Relaxed structures: Ag(001) on Al-ended Nb2AlC(0001) (211 MAX structure)

The metal film is strained to fit the substrate, and the learned potential PET-MAD placed it. DFT then relaxed the substrate's upper half and the film's two nearest planes, with the rest of the film rigid.

The substrate's slab alone (22 Al, 22 C and 44 Nb atoms), relaxed in r2SCAN+rVV10:
88
Lattice="0 5.3676 0 -17.0443 -2.6838 0 0 0 31.3373" pbc="T T F"
Nb -13.944 -0.893 5.5
Nb -10.845 -0.893 5.5
Nb -7.746 -0.893 5.5
Nb -15.493 1.791 5.5
Nb -12.394 1.791 5.5
Nb -9.296 1.791 5.5
Nb -6.197 1.791 5.5
Nb -3.098 1.791 5.5
Nb 0.001 1.791 5.5
Nb -4.647 4.475 5.5
Nb -1.548 4.475 5.5
C -15.494 0.002 6.677
C -12.395 0.002 6.677
C -9.296 0.002 6.677
C -6.197 0.002 6.677
C -3.098 0.002 6.677
C 0.001 0.002 6.677
C -13.944 2.685 6.677
C -10.845 2.686 6.677
C -7.746 2.685 6.677
C -4.647 2.685 6.677
C -1.548 2.686 6.677
Nb -15.494 -1.787 7.939
Nb -12.395 -1.787 7.939
Nb -13.945 0.896 7.939
Nb -10.846 0.896 7.939
Nb -7.747 0.896 7.939
Nb -4.648 0.896 7.939
Nb -1.549 0.896 7.939
Nb -9.296 3.58 7.939
Nb -6.197 3.58 7.939
Nb -3.099 3.58 7.939
Nb 0 3.58 7.939
Al -13.945 -0.895 10.19
Al -10.846 -0.895 10.19
Al -7.747 -0.895 10.19
Al -15.495 1.789 10.19
Al -12.396 1.789 10.19
Al -9.297 1.789 10.19
Al -6.198 1.789 10.19
Al -3.099 1.789 10.19
Al 0 1.789 10.19
Al -4.648 4.473 10.19
Al -1.549 4.473 10.19
Nb -15.496 -1.787 12.414
Nb -12.398 -1.786 12.414
Nb -13.947 0.894 12.415
Nb -10.847 0.894 12.415
Nb -7.747 0.894 12.415
Nb -4.648 0.894 12.413
Nb -1.549 0.895 12.413
Nb -9.297 3.582 12.413
Nb -6.197 3.582 12.414
Nb -3.099 3.58 12.413
Nb -0.001 3.579 12.413
C -15.492 -0.001 13.664
C -12.395 -0.001 13.663
C -9.297 -0.001 13.662
C -6.2 -0.001 13.663
C -3.103 -0.001 13.661
C -0.005 0.002 13.659
C -13.949 2.687 13.659
C -10.847 2.686 13.657
C -7.745 2.686 13.658
C -4.644 2.686 13.658
C -1.545 2.684 13.66
Nb -17.039 -0.895 14.916
Nb -13.941 -0.895 14.923
Nb -10.846 -0.896 14.92
Nb -7.751 -0.895 14.922
Nb -15.503 1.791 14.905
Nb -12.399 1.792 14.904
Nb -9.295 1.792 14.905
Nb -6.191 1.791 14.903
Nb -3.092 1.789 14.907
Nb -4.654 4.472 14.918
Nb -1.556 4.473 14.91
Al -15.471 -1.814 17.13
Al -12.378 -1.836 17.139
Al -13.978 0.94 17.104
Al -10.852 0.934 17.093
Al -7.719 0.942 17.098
Al -4.609 0.918 17.11
Al -1.521 0.888 17.119
Al -9.307 3.529 17.139
Al -6.226 3.543 17.134
Al -3.132 3.561 17.123
Al -0.042 3.59 17.114

The substrate's slab alone (22 Al, 22 C and 44 Nb atoms), relaxed in r2SCAN+rVV10:
88
Lattice="0 5.3676 0 -17.0443 -2.6838 0 0 0 31.3373" pbc="T T F"
Nb -13.944 -0.893 5.5
Nb -10.845 -0.893 5.5
Nb -7.746 -0.893 5.5
Nb -15.493 1.791 5.5
Nb -12.394 1.791 5.5
Nb -9.296 1.791 5.5
Nb -6.197 1.791 5.5
Nb -3.098 1.791 5.5
Nb 0.001 1.791 5.5
Nb -4.647 4.475 5.5
Nb -1.548 4.475 5.5
C -15.494 0.002 6.677
C -12.395 0.002 6.677
C -9.296 0.002 6.677
C -6.197 0.002 6.677
C -3.098 0.002 6.677
C 0.001 0.002 6.677
C -13.944 2.685 6.677
C -10.845 2.686 6.677
C -7.746 2.685 6.677
C -4.647 2.685 6.677
C -1.548 2.686 6.677
Nb -15.494 -1.787 7.939
Nb -12.395 -1.787 7.939
Nb -13.945 0.896 7.939
Nb -10.846 0.896 7.939
Nb -7.747 0.896 7.939
Nb -4.648 0.896 7.939
Nb -1.549 0.896 7.939
Nb -9.296 3.58 7.939
Nb -6.197 3.58 7.939
Nb -3.099 3.58 7.939
Nb 0 3.58 7.939
Al -13.945 -0.895 10.19
Al -10.846 -0.895 10.19
Al -7.747 -0.895 10.19
Al -15.495 1.789 10.19
Al -12.396 1.789 10.19
Al -9.297 1.789 10.19
Al -6.198 1.789 10.19
Al -3.099 1.789 10.19
Al 0 1.789 10.19
Al -4.648 4.473 10.19
Al -1.549 4.473 10.19
Nb -15.495 -1.789 12.423
Nb -12.396 -1.789 12.423
Nb -13.945 0.895 12.423
Nb -10.846 0.895 12.423
Nb -7.747 0.895 12.423
Nb -4.648 0.895 12.423
Nb -1.549 0.895 12.423
Nb -9.297 3.578 12.423
Nb -6.198 3.578 12.423
Nb -3.099 3.578 12.423
Nb 0 3.578 12.423
C -15.494 -0.001 13.669
C -12.395 0 13.669
C -9.296 -0.001 13.669
C -6.197 -0.001 13.669
C -3.098 -0.001 13.669
C -13.944 2.683 13.669
C -10.845 2.683 13.669
C -7.746 2.683 13.669
C -4.647 2.683 13.669
C -1.548 2.683 13.669
C 0.001 5.367 13.669
Nb -17.042 -0.896 14.922
Nb -13.943 -0.896 14.922
Nb -10.844 -0.896 14.922
Nb -7.745 -0.896 14.922
Nb -15.492 1.788 14.922
Nb -12.393 1.788 14.922
Nb -9.294 1.788 14.922
Nb -6.195 1.788 14.922
Nb -3.096 1.788 14.922
Nb -4.646 4.472 14.922
Nb -1.547 4.472 14.922
Al -15.495 -1.789 17.129
Al -12.396 -1.789 17.129
Al -13.945 0.894 17.129
Al -10.846 0.894 17.129
Al -7.747 0.894 17.129
Al -4.648 0.894 17.129
Al -1.549 0.894 17.129
Al -9.297 3.578 17.129
Al -6.198 3.578 17.129
Al -3.099 3.578 17.129
Al 0 3.578 17.129

The strained film alone (48 Ag atoms), relaxed in r2SCAN+rVV10:
48
Lattice="0 5.3676 0 -17.0443 -2.6838 0 0 0 31.3373" pbc="T T F"
Ag -16.483 -1.751 19.161
Ag -13.642 -1.751 19.161
Ag -16.483 0.933 19.161
Ag -13.642 0.933 19.161
Ag -10.801 0.933 19.161
Ag -7.961 0.933 19.161
Ag -5.12 0.933 19.161
Ag -2.279 0.933 19.161
Ag -10.801 3.616 19.161
Ag -7.961 3.616 19.161
Ag -5.12 3.616 19.161
Ag -2.279 3.616 19.161
Ag -15.061 -0.41 21.315
Ag -12.221 -0.41 21.315
Ag -9.38 -0.41 21.315
Ag -6.539 -0.41 21.315
Ag -3.698 -0.41 21.315
Ag -15.061 2.273 21.315
Ag -12.221 2.273 21.315
Ag -9.38 2.273 21.315
Ag -6.539 2.273 21.315
Ag -3.698 2.273 21.315
Ag -0.858 2.273 21.315
Ag -0.858 4.957 21.315
Ag -16.482 -1.752 23.504
Ag -13.641 -1.752 23.504
Ag -16.482 0.931 23.504
Ag -13.641 0.932 23.504
Ag -10.801 0.932 23.504
Ag -7.96 0.932 23.504
Ag -5.119 0.932 23.504
Ag -2.278 0.932 23.504
Ag -10.801 3.615 23.504
Ag -7.96 3.615 23.504
Ag -5.119 3.615 23.504
Ag -2.278 3.615 23.504
Ag -15.062 -0.41 25.542
Ag -12.221 -0.41 25.542
Ag -9.38 -0.41 25.542
Ag -6.54 -0.41 25.542
Ag -3.699 -0.41 25.542
Ag -15.062 2.273 25.542
Ag -12.221 2.273 25.542
Ag -9.38 2.273 25.542
Ag -6.54 2.273 25.542
Ag -3.699 2.273 25.542
Ag -0.858 2.273 25.542
Ag -0.858 4.957 25.542
